Relaxed structures from a DFT study of one He atom in amorphous SiO2 with one OH group to six Si (modelled as Si36O75H6)

They can include metastable forms, forms that only their symmetry keeps from distorting, and reference structures, such as a clean host or a free molecule. Many lattices were held, and may come from another functional. Learned potentials proposed many of the starting structures, and made any amorphous part.

A cell of the film with one added He (6 H, 1 He, 75 O and 36 Si atoms), relaxed in r2SCAN+rVV10:
118
Lattice="11.9688 -0.2539 -0.1469 -0.2523 11.9555 0.0988 -0.1467 0.0987 11.6706" pbc="T T T"
Si 11.299 1.597 -0.056
O 10.862 9.964 -0.043
O 3.475 0.843 0.063
O 7.773 3.172 0.08
O 5.166 3.305 0.324
Si 8.044 4.775 0.284
O 0.912 1.599 0.368
Si -0.016 4.67 0.355
Si 4.974 9.148 0.358
O 6.608 5.481 0.543
O 4.876 10.765 0.652
Si 5.135 4.845 0.839
O 10.572 1.169 1.319
O 8.847 8.832 1.288
O 9.038 5.114 1.522
O 5.433 8.382 1.692
O 11.593 4.317 1.794
H 5.637 0.061 2.249
H 6.17 8.676 2.246
O 4.782 4.881 2.39
Si 10.158 4.568 2.533
Si 10.851 0.188 2.577
O 5.445 0.948 2.585
O 9.497 10.982 2.661
O 0.086 11.7 2.729
Si 9.101 9.421 2.777
O 2.876 0.334 2.908
O 9.536 3.24 3.227
Si 4.147 1.147 3.535
H 10.287 7.635 3.56
O 10.249 8.605 3.56
O 7.669 9.416 3.574
Si 1.399 11.435 3.622
O 3.877 2.731 3.695
O 10.529 5.613 3.74
Si 4.581 4.198 3.833
O 1.744 9.838 3.818
O 10.672 1.03 3.979
Si 10.136 2.468 4.52
O 6.044 4.103 4.504
O 3.596 5.198 4.629
O 1.035 5.635 4.9
O 1.35 0.06 5.005
O 4.383 0.5 5.021
Si 11.456 5.103 5.006
O 4.083 9.765 4.951
O 11.26 3.482 5.126
Si 2.57 9.207 5.092
Si 7.559 10.045 5.087
H 9.221 11.639 5.13
O 6.313 11.056 5.185
O 2.619 7.614 5.273
H 6.207 3.785 5.403
Si 2.5 6.005 5.461
O 8.915 10.806 5.511
Si 4.769 11.063 5.635
O 9.05 2.187 5.694
O 7.366 8.834 6.132
O 10.964 5.942 6.293
O 1.908 9.881 6.444
Si 1.009 11.248 6.515
O 11.46 10.547 6.62
O 2.665 5.534 7.016
Si 8.605 2.855 7.113
O 7.006 3.139 7.089
O 8.476 6.67 7.097
O 4.535 10.911 7.228
O 9.358 4.24 7.331
Si 9.789 5.776 7.395
Si 8.171 8.23 7.386
O 1.773 0.335 7.534
O 1.911 3.037 7.471
O 4.488 3.646 7.555
O 9.61 8.93 7.587
Si 2.986 4.193 7.879
Si 10.537 10.194 7.887
O 5.55 1.23 8.01
O 11.635 1.553 8.04
Si 5.765 2.814 8.093
Si 1.294 1.732 8.202
H 2.294 9.148 8.293
O 9.658 11.478 8.305
O 9.01 1.915 8.366
Si 5.098 11.651 8.54
O 7.293 8.423 8.726
Si 10.277 0.988 8.754
O 10.398 6.166 8.832
O 6.488 10.94 8.963
He 5.312 6.325 9.088
O 11.539 9.86 9.109
O 2.697 9.201 9.17
O 2.886 4.474 9.465
O 6.13 3.22 9.608
O 1.873 1.734 9.701
Si 6.954 9.616 9.768
O 4.129 11.613 9.836
O 2.078 6.818 10.165
O 10.539 0.892 10.351
Si 9.95 6.34 10.368
Si 2.268 8.384 10.49
O 8.612 5.46 10.629
O 8.265 10.055 10.611
Si 2.559 5.406 10.743
O 9.635 7.868 10.708
O 5.834 9.053 10.771
Si 0.041 10.183 10.797
O 1.064 11.399 11.007
Si 1.844 0.946 11.107
O 0.841 8.832 11.124
O 5.985 1.122 11.243
Si 6.211 2.716 11.152
O 10.999 3.261 11.226
Si 4.666 0.167 11.257
O 11.176 5.872 11.299
Si 9.327 9.231 11.499
O 3.863 5.69 11.642
O 3.39 8.664 11.612
O 1.411 4.726 11.683

A cell of the film with one added He (6 H, 1 He, 75 O and 36 Si atoms), relaxed in r2SCAN+rVV10:
118
Lattice="11.9688 -0.2539 -0.1469 -0.2523 11.9555 0.0988 -0.1467 0.0987 11.6706" pbc="T T T"
Si 11.302 1.602 -0.053
O 10.855 9.971 -0.036
O 3.476 0.849 0.067
O 7.773 3.177 0.086
O 5.166 3.312 0.322
Si 8.046 4.78 0.29
O 0.914 1.607 0.371
Si -0.012 4.673 0.357
Si 4.967 9.153 0.364
O 6.611 5.487 0.548
O 4.877 10.771 0.656
Si 5.137 4.851 0.839
O 10.573 1.173 1.321
O 8.84 8.841 1.293
O 9.041 5.121 1.527
O 5.42 8.387 1.701
O 11.596 4.321 1.796
He 1.72 7.051 2.113
H 5.629 0.062 2.248
H 6.163 8.675 2.251
O 4.777 4.885 2.389
Si 10.162 4.574 2.536
Si 10.85 0.192 2.579
O 5.439 0.949 2.585
O 9.491 10.99 2.666
O 0.082 11.699 2.728
Si 9.096 9.429 2.782
O 2.871 0.333 2.911
O 9.539 3.247 3.23
Si 4.141 1.149 3.535
H 10.289 7.646 3.561
O 10.249 8.615 3.561
O 7.666 9.421 3.582
Si 1.393 11.433 3.623
O 3.869 2.734 3.69
O 10.534 5.62 3.742
Si 4.579 4.198 3.83
O 1.741 9.835 3.818
O 10.676 1.036 3.981
Si 10.14 2.473 4.523
O 6.043 4.094 4.496
O 3.6 5.199 4.631
O 1.039 5.638 4.902
O 1.343 0.056 5.007
O 4.38 0.507 5.023
Si 11.46 5.109 5.009
O 4.079 9.773 4.951
O 11.263 3.488 5.13
Si 2.569 9.209 5.094
Si 7.556 10.052 5.094
H 9.221 11.642 5.135
O 6.31 11.063 5.191
O 2.625 7.616 5.275
H 6.208 3.778 5.396
Si 2.504 6.006 5.463
O 8.912 10.812 5.519
Si 4.765 11.07 5.638
O 9.054 2.191 5.697
O 7.361 8.841 6.14
O 10.968 5.949 6.296
O 1.905 9.879 6.446
Si 1.005 11.245 6.518
O 11.456 10.542 6.626
O 2.669 5.535 7.018
Si 8.608 2.862 7.115
O 7.009 3.143 7.089
O 8.479 6.676 7.094
O 4.528 10.919 7.23
O 9.36 4.248 7.33
Si 9.792 5.783 7.396
Si 8.165 8.232 7.393
O 1.77 0.335 7.534
O 1.916 3.038 7.474
O 4.492 3.647 7.56
O 9.6 8.937 7.604
Si 2.99 4.195 7.881
Si 10.532 10.199 7.894
O 5.56 1.232 8.015
O 11.637 1.559 8.042
Si 5.771 2.816 8.096
Si 1.295 1.733 8.203
H 2.285 9.148 8.298
O 9.657 11.488 8.306
O 9.013 1.925 8.37
Si 5.098 11.653 8.543
O 7.281 8.411 8.732
Si 10.279 0.996 8.757
O 10.397 6.174 8.834
O 6.483 10.931 8.963
O 11.534 9.871 9.118
O 2.685 9.207 9.176
O 2.889 4.482 9.466
O 6.138 3.225 9.61
O 1.874 1.731 9.702
Si 6.947 9.608 9.771
O 4.129 11.618 9.839
O 2.071 6.823 10.173
O 10.543 0.897 10.353
Si 9.953 6.343 10.372
Si 2.259 8.39 10.497
O 8.616 5.462 10.633
O 8.26 10.05 10.61
Si 2.56 5.412 10.745
O 9.637 7.87 10.719
O 5.828 9.051 10.78
Si 0.035 10.19 10.806
O 1.062 11.402 11.019
Si 1.845 0.95 11.112
O 0.831 8.836 11.132
O 5.986 1.127 11.246
Si 6.213 2.721 11.154
O 11.001 3.266 11.229
Si 4.667 0.173 11.259
O 11.182 5.875 11.299
Si 9.322 9.234 11.504
O 3.869 5.7 11.638
O 3.381 8.675 11.618
O 1.416 4.727 11.685

A cell of the film with one added He (6 H, 1 He, 75 O and 36 Si atoms), relaxed in r2SCAN+rVV10:
118
Lattice="11.9688 -0.2539 -0.1469 -0.2523 11.9555 0.0988 -0.1467 0.0987 11.6706" pbc="T T T"
Si 11.309 1.603 -0.048
O 1.556 4.644 0.02
O 10.85 9.963 -0.031
O 3.48 0.837 0.077
O 7.77 3.17 0.096
O 5.16 3.304 0.309
Si 8.04 4.774 0.3
O 0.923 1.614 0.374
Si -0.017 4.68 0.367
Si 4.973 9.143 0.362
O 6.604 5.477 0.558
O 4.883 10.759 0.661
Si 5.128 4.84 0.835
O 10.583 1.165 1.324
O 8.845 8.819 1.3
O 9.034 5.113 1.538
O 5.447 8.373 1.69
O 11.594 4.328 1.807
H 6.181 8.673 2.244
H 5.647 0.055 2.262
O 4.758 4.865 2.383
Si 10.156 4.567 2.544
Si 10.858 0.18 2.579
O 5.448 0.941 2.596
O 9.501 10.976 2.663
O 0.091 11.69 2.731
Si 9.102 9.416 2.786
O 2.88 0.317 2.915
O 9.543 3.231 3.23
Si 4.147 1.133 3.543
H 10.286 7.632 3.573
O 10.25 8.602 3.571
O 7.671 9.417 3.584
Si 1.401 11.42 3.626
O 3.869 2.716 3.7
Si 4.572 4.184 3.828
O 10.518 5.609 3.758
O 1.745 9.822 3.82
O 10.681 1.022 3.982
Si 10.143 2.459 4.523
O 6.039 4.093 4.49
O 3.591 5.183 4.63
O 1.031 5.631 4.897
O 1.351 0.042 5.011
O 4.383 0.489 5.03
Si 11.455 5.097 5.016
O 4.085 9.756 4.956
O 11.263 3.474 5.133
Si 2.573 9.194 5.094
Si 7.564 10.044 5.097
H 9.225 11.639 5.136
O 6.314 11.05 5.199
O 2.624 7.601 5.271
H 6.207 3.771 5.387
Si 2.497 5.993 5.46
O 8.919 10.808 5.52
Si 4.769 11.052 5.645
O 9.056 2.175 5.695
O 7.377 8.831 6.142
O 10.972 5.933 6.309
O 1.911 9.862 6.448
Si 1.016 11.232 6.523
O 11.467 10.538 6.637
O 2.657 5.521 7.014
Si 8.609 2.844 7.113
O 7.009 3.119 7.086
O 8.482 6.668 7.107
O 4.533 10.898 7.238
O 9.353 4.235 7.328
Si 9.791 5.767 7.404
He 4.717 7.795 7.37
Si 8.179 8.228 7.398
O 1.788 0.319 7.539
O 1.928 3.018 7.475
O 4.498 3.655 7.57
O 9.62 8.923 7.602
Si 2.988 4.188 7.882
Si 10.546 10.186 7.905
O 5.533 1.226 8.009
O 11.649 1.538 8.043
Si 5.77 2.807 8.095
Si 1.308 1.715 8.207
H 2.287 9.146 8.315
O 9.666 11.47 8.323
O 9.023 1.91 8.366
Si 5.094 11.647 8.547
O 7.3 8.422 8.736
Si 10.289 0.983 8.76
O 10.395 6.15 8.845
O 6.488 10.94 8.967
O 11.546 9.854 9.129
O 2.666 9.231 9.2
O 2.872 4.477 9.466
O 6.153 3.205 9.608
O 1.885 1.716 9.707
Si 6.948 9.614 9.773
O 4.132 11.61 9.847
O 2.076 6.828 10.164
O 10.552 0.899 10.357
Si 9.943 6.339 10.379
Si 2.257 8.391 10.512
O 8.606 5.46 10.644
O 8.249 10.054 10.632
Si 2.554 5.415 10.742
O 9.626 7.87 10.707
O 5.815 9.048 10.762
Si 0.036 10.18 10.821
O 1.056 11.397 11.038
Si 1.849 0.943 11.121
Si 6.215 2.711 11.156
O 11 3.268 11.241
O 0.833 8.83 11.159
Si 4.671 0.163 11.268
O 5.99 1.117 11.255
O 11.168 5.88 11.314
Si 9.317 9.226 11.509
O 3.867 5.695 11.632
O 3.383 8.663 11.633

A cell of the film with one added He (6 H, 1 He, 75 O and 36 Si atoms), relaxed in r2SCAN+rVV10:
118
Lattice="11.9688 -0.2539 -0.1469 -0.2523 11.9555 0.0988 -0.1467 0.0987 11.6706" pbc="T T T"
Si 11.302 1.601 -0.05
O 1.562 4.633 0.019
O 10.854 9.969 -0.036
O 3.476 0.847 0.068
O 7.772 3.175 0.083
O 5.165 3.31 0.319
Si 8.045 4.778 0.29
O 0.915 1.606 0.375
Si -0.012 4.674 0.362
Si 4.969 9.15 0.361
O 6.61 5.484 0.55
O 4.876 10.768 0.655
Si 5.134 4.851 0.834
O 10.575 1.17 1.324
O 8.838 8.836 1.29
O 9.039 5.114 1.529
O 5.43 8.382 1.693
O 11.595 4.32 1.801
H 5.631 0.06 2.245
H 6.169 8.675 2.245
O 4.764 4.887 2.382
Si 10.158 4.568 2.539
Si 10.852 0.187 2.58
O 5.441 0.947 2.583
O 9.495 10.983 2.664
O 0.085 11.696 2.731
Si 9.095 9.424 2.779
O 2.873 0.332 2.91
O 9.539 3.238 3.232
Si 4.144 1.146 3.534
H 10.279 7.635 3.561
O 10.242 8.604 3.561
O 7.664 9.422 3.579
Si 1.397 11.431 3.624
O 3.874 2.731 3.69
O 10.526 5.613 3.748
Si 4.58 4.198 3.825
O 1.745 9.834 3.82
O 10.676 1.029 3.983
Si 10.141 2.466 4.525
O 6.052 4.1 4.478
O 3.605 5.194 4.637
O 1.038 5.635 4.892
O 1.347 0.054 5.009
O 4.383 0.502 5.021
Si 11.46 5.102 5.009
O 4.082 9.766 4.955
O 11.266 3.481 5.13
Si 2.571 9.205 5.095
Si 7.559 10.049 5.092
H 9.22 11.642 5.137
O 6.313 11.059 5.195
O 2.625 7.611 5.274
H 6.222 3.775 5.373
Si 2.502 6.002 5.46
O 8.915 10.809 5.516
Si 4.767 11.066 5.639
O 9.056 2.186 5.699
O 7.368 8.836 6.136
O 10.973 5.94 6.3
O 1.905 9.875 6.446
Si 1.007 11.243 6.519
O 11.457 10.543 6.627
He 5.422 6.658 6.917
O 2.655 5.529 7.016
Si 8.607 2.857 7.117
O 7.008 3.137 7.086
O 8.484 6.673 7.099
O 4.527 10.916 7.231
O 9.36 4.243 7.333
Si 9.796 5.777 7.399
Si 8.17 8.231 7.393
O 1.77 0.331 7.538
O 1.916 3.03 7.472
O 4.49 3.652 7.559
O 9.605 8.935 7.602
Si 2.984 4.192 7.879
Si 10.534 10.198 7.896
O 5.548 1.233 8.014
O 11.635 1.556 8.044
Si 5.767 2.817 8.093
Si 1.294 1.728 8.205
H 2.289 9.146 8.298
O 9.656 11.485 8.309
O 9.011 1.921 8.373
Si 5.095 11.653 8.543
O 7.284 8.415 8.729
Si 10.278 0.993 8.759
O 10.402 6.167 8.837
O 6.483 10.936 8.962
O 11.536 9.869 9.118
O 2.685 9.209 9.178
O 2.878 4.477 9.464
O 6.137 3.225 9.607
O 1.872 1.73 9.704
Si 6.947 9.612 9.768
O 4.127 11.616 9.839
O 2.07 6.824 10.168
O 10.543 0.897 10.356
Si 9.954 6.341 10.374
Si 2.26 8.39 10.497
O 8.615 5.462 10.635
O 8.26 10.052 10.609
Si 2.557 5.412 10.741
O 9.636 7.87 10.714
O 5.826 9.054 10.773
Si 0.036 10.188 10.807
O 1.061 11.402 11.021
Si 1.844 0.949 11.114
O 0.833 8.836 11.133
O 5.985 1.126 11.243
Si 6.212 2.72 11.151
O 11.003 3.265 11.232
Si 4.666 0.171 11.259
O 11.179 5.876 11.305
Si 9.321 9.232 11.502
O 3.871 5.699 11.627
O 3.383 8.67 11.618

A cell of the film with one added He (6 H, 1 He, 75 O and 36 Si atoms), relaxed in r2SCAN+rVV10:
118
Lattice="11.9688 -0.2539 -0.1469 -0.2523 11.9555 0.0988 -0.1467 0.0987 11.6706" pbc="T T T"
Si 11.306 1.598 -0.043
O 1.573 4.63 0.024
O 3.478 0.821 0.076
O 7.766 3.168 0.097
O 5.152 3.326 0.292
Si 8.05 4.768 0.306
Si 4.941 9.107 0.286
O 0.917 1.594 0.385
Si -0.001 4.669 0.368
O 6.618 5.48 0.568
O 4.892 10.721 0.582
Si 5.133 4.856 0.835
O 10.578 1.173 1.334
O 8.859 8.812 1.301
O 9.048 5.1 1.544
O 5.415 8.295 1.59
O 11.607 4.309 1.807
H 6.209 8.525 2.09
H 5.861 0.317 2.366
O 4.759 4.863 2.382
Si 10.869 0.185 2.583
O 5.444 1.157 2.582
Si 10.173 4.556 2.55
O 9.526 10.968 2.659
O 0.11 11.714 2.73
Si 9.122 9.41 2.785
O 2.904 0.355 2.908
He 5.305 10.425 2.962
O 9.554 3.226 3.243
Si 4.144 1.204 3.55
H 10.31 7.625 3.571
O 10.27 8.594 3.57
O 7.693 9.418 3.581
Si 1.425 11.457 3.623
O 3.806 2.772 3.762
Si 4.574 4.215 3.843
O 10.551 5.594 3.762
O 1.757 9.858 3.826
O 10.679 1.012 3.993
Si 10.151 2.452 4.536
O 6.05 4.078 4.477
O 3.654 5.267 4.649
O 1.071 5.589 4.893
O 1.378 0.088 5.005
O 4.42 0.5 4.999
Si 11.491 5.077 5.017
O 4.07 9.753 4.996
O 11.282 3.458 5.141
Si 2.552 9.217 5.116
Si 7.575 10.037 5.094
H 9.247 11.627 5.131
O 6.321 11.037 5.212
O 2.575 7.625 5.302
H 6.224 3.792 5.386
Si 2.514 6.013 5.477
O 8.921 10.808 5.525
Si 4.772 11.06 5.643
O 9.063 2.175 5.709
O 7.391 8.812 6.123
O 11.027 5.922 6.312
O 1.872 9.894 6.456
Si 1.001 11.279 6.515
O 11.439 10.612 6.605
O 2.678 5.531 7.029
Si 8.618 2.863 7.12
O 7.024 3.174 7.088
O 8.534 6.665 7.078
O 4.512 10.933 7.231
O 9.397 4.235 7.326
Si 9.837 5.766 7.4
Si 8.205 8.218 7.375
O 1.773 0.353 7.54
O 1.906 3.046 7.497
O 4.493 3.631 7.56
O 9.63 8.943 7.583
Si 2.997 4.191 7.892
Si 10.528 10.229 7.874
O 5.613 1.23 7.985
O 11.629 1.556 8.059
Si 5.787 2.817 8.087
Si 1.288 1.739 8.222
H 2.247 9.178 8.271
O 9.631 11.493 8.316
O 9.005 1.932 8.386
Si 5.111 11.662 8.53
O 7.316 8.393 8.708
Si 10.267 0.998 8.771
O 10.417 6.153 8.849
O 6.482 10.911 8.944
O 2.652 9.199 9.149
O 11.546 9.915 9.088
O 2.912 4.473 9.479
O 6.149 3.21 9.606
O 1.867 1.724 9.721
Si 6.931 9.577 9.741
O 4.129 11.658 9.812
O 2.052 6.806 10.149
O 10.535 0.896 10.367
Si 9.96 6.33 10.382
Si 2.218 8.377 10.461
O 8.209 10.017 10.635
Si 2.566 5.413 10.746
O 8.624 5.449 10.65
O 9.634 7.861 10.706
O 5.771 8.989 10.681
Si 0.018 10.192 10.786
O 1.059 11.385 11.037
Si 1.845 0.933 11.126
O 0.784 8.816 11.087
Si 4.67 0.159 11.249
Si 6.208 2.718 11.155
O 11.014 3.262 11.236
O 5.984 1.124 11.265
O 11.184 5.872 11.32
Si 9.307 9.217 11.499
O 3.872 5.723 11.638
O 3.33 8.668 11.589
O 10.683 10.074 11.603

A cell of the film with one added He (6 H, 1 He, 75 O and 36 Si atoms), relaxed in r2SCAN+rVV10:
118
Lattice="11.9688 -0.2539 -0.1469 -0.2523 11.9555 0.0988 -0.1467 0.0987 11.6706" pbc="T T T"
Si 11.268 1.58 -0.034
O 1.546 4.603 0.019
O 10.844 9.964 -0.037
O 3.448 0.846 0.069
O 7.75 3.162 0.084
O 5.144 3.308 0.32
Si 8.032 4.762 0.301
O 0.882 1.586 0.387
Si -0.026 4.652 0.374
Si 4.947 9.149 0.376
O 6.599 5.473 0.565
O 4.846 10.769 0.652
Si 5.121 4.842 0.85
O 10.543 1.131 1.338
O 8.858 8.808 1.312
He 7.517 11.771 1.283
O 9.03 5.087 1.54
O 5.408 8.4 1.719
O 11.592 4.305 1.815
H 5.638 0.091 2.257
H 6.157 8.688 2.261
O 4.762 4.869 2.399
Si 10.153 4.546 2.55
Si 10.858 0.163 2.599
O 5.443 0.974 2.6
O 9.541 10.926 2.719
O 0.104 11.708 2.731
Si 9.115 9.373 2.809
O 2.887 0.33 2.93
O 9.537 3.214 3.24
Si 4.149 1.153 3.559
H 10.27 7.562 3.591
O 10.243 8.532 3.593
O 7.677 9.387 3.595
Si 1.405 11.436 3.637
O 3.865 2.733 3.732
O 10.516 5.59 3.761
O 1.735 9.836 3.835
Si 4.571 4.202 3.85
O 10.672 1.009 3.999
Si 10.133 2.446 4.537
O 6.038 4.11 4.512
O 3.593 5.211 4.642
O 1.026 5.618 4.915
O 1.343 0.06 5.019
O 4.392 0.496 5.039
Si 11.448 5.083 5.026
O 4.068 9.757 4.967
O 11.255 3.461 5.146
Si 2.554 9.206 5.112
Si 7.554 10.023 5.103
H 9.232 11.598 5.137
O 6.307 11.034 5.179
O 2.593 7.613 5.295
H 6.207 3.783 5.407
Si 2.488 6.002 5.477
O 8.902 10.787 5.544
Si 4.767 11.051 5.645
O 9.041 2.17 5.707
O 7.347 8.82 6.157
O 10.954 5.923 6.312
O 1.893 9.883 6.462
Si 0.992 11.249 6.53
O 11.441 10.546 6.629
O 2.655 5.529 7.031
Si 8.586 2.842 7.121
O 6.988 3.129 7.085
O 8.468 6.659 7.121
O 4.539 10.898 7.237
O 9.341 4.226 7.344
Si 9.779 5.759 7.413
Si 8.155 8.217 7.411
O 1.881 3.042 7.489
O 1.746 0.34 7.55
O 4.465 3.626 7.556
O 9.593 8.921 7.608
Si 2.971 4.187 7.89
Si 10.519 10.188 7.897
O 5.547 1.22 8.024
O 11.603 1.552 8.055
Si 5.75 2.806 8.093
Si 1.262 1.736 8.217
H 2.272 9.137 8.316
O 9.639 11.468 8.324
O 8.979 1.902 8.378
Si 5.087 11.642 8.554
O 7.274 8.406 8.75
Si 10.249 0.981 8.77
O 10.391 6.143 8.851
O 6.47 10.927 8.994
O 11.528 9.854 9.115
O 2.679 9.186 9.191
O 2.886 4.473 9.476
O 6.118 3.228 9.604
O 1.837 1.741 9.717
Si 6.932 9.598 9.793
O 4.098 11.61 9.834
O 2.049 6.808 10.19
O 10.507 0.887 10.367
Si 9.945 6.326 10.387
Si 2.245 8.375 10.512
O 8.241 10.031 10.641
O 8.603 5.452 10.65
O 9.635 7.857 10.72
Si 2.546 5.397 10.757
O 5.807 9.039 10.793
Si 0.023 10.179 10.805
O 1.045 11.396 11.011
Si 1.815 0.946 11.119
Si 6.187 2.719 11.147
O 0.818 8.828 11.141
O 5.948 1.127 11.227
Si 4.634 0.168 11.254
O 10.97 3.248 11.259
O 11.168 5.857 11.319
Si 9.318 9.215 11.517
O 3.364 8.657 11.638
O 3.85 5.694 11.655
